Relaxed crystal structures

Ni2Ir (Cmcm), relaxed in PBEsol:
{"group": "Cmcm", "cell": {"a": 3.563, "b": 10.82, "c": 3.623}, "sites": [["Ni", "4c", 0, 0.0845, 0.25], ["Ni", "4c", 0, 0.7513, 0.25], ["Ir", "4c", 0, 0.4145, 0.25]]}

AcNi2 (P6/mmm), relaxed in r2SCAN:
{"group": "P6/mmm", "cell": {"a": 4.108, "c": 4.231}, "sites": [["Ac", "1a", 0, 0, 0], ["Ni", "2d", "1/3", "2/3", 0.5]]}

AcNi2 (Fd-3m), relaxed in r2SCAN:
{"group": "Fd-3m", "origin": 2, "cell": {"a": 7.531}, "sites": [["Ac", "8a", 0.125, 0.125, 0.125], ["Ni", "16d", 0.5, 0.5, 0.5]]}
